Relaxed structures from a DFT study of gaseous Te(CF3)2; name: bis(trifluoromethyl)tellurium

They can include metastable forms and fragments. An ion may have rearranged or come apart. Learned potentials proposed many of the starting structures.

The neutral form of Te(CF3)2 (2 C, 6 F and 1 Te atoms, singlet), relaxed in ωB97X-D3(BJ):
9
pbc="F F F"
Te -1.228 0.465 0.772
F 0.617 -0.571 2.702
C 0.647 -0.429 1.365
F 0.839 -1.636 0.825
F 1.705 0.325 1.053
F -1.738 1.006 -1.991
C -0.71 0.453 -1.325
F -0.519 -0.778 -1.808
F 0.388 1.165 -1.593

The cation of Te(CF3)2 (2 C, 6 F and 1 Te atoms, charge +1, doublet), relaxed in ωB97X-D3(BJ):
9
pbc="F F F"
Te -0.626 -0.404 1.349
F 0.583 -2.766 0.178
C 0.61 -1.493 -0.151
F 0.087 -1.302 -1.342
F 1.834 -1.016 -0.09
F 0.616 1.749 -0.196
C -0.619 1.488 0.171
F -1.396 1.314 -0.876
F -1.089 2.431 0.957

The anion of Te(CF3)2 (2 C, 6 F and 1 Te atoms, charge -1, doublet), relaxed in ωB97X-D3(BJ):
9
pbc="F F F"
Te 0.479 0.509 -0.071
F 0.004 -0.496 2.875
C 0.961 -0.612 1.91
F 1.157 -1.953 1.769
F 2.111 -0.142 2.493
F -2.256 0.79 -1.608
C -0.936 0.638 -1.914
F -0.891 -0.444 -2.743
F -0.629 1.71 -2.712
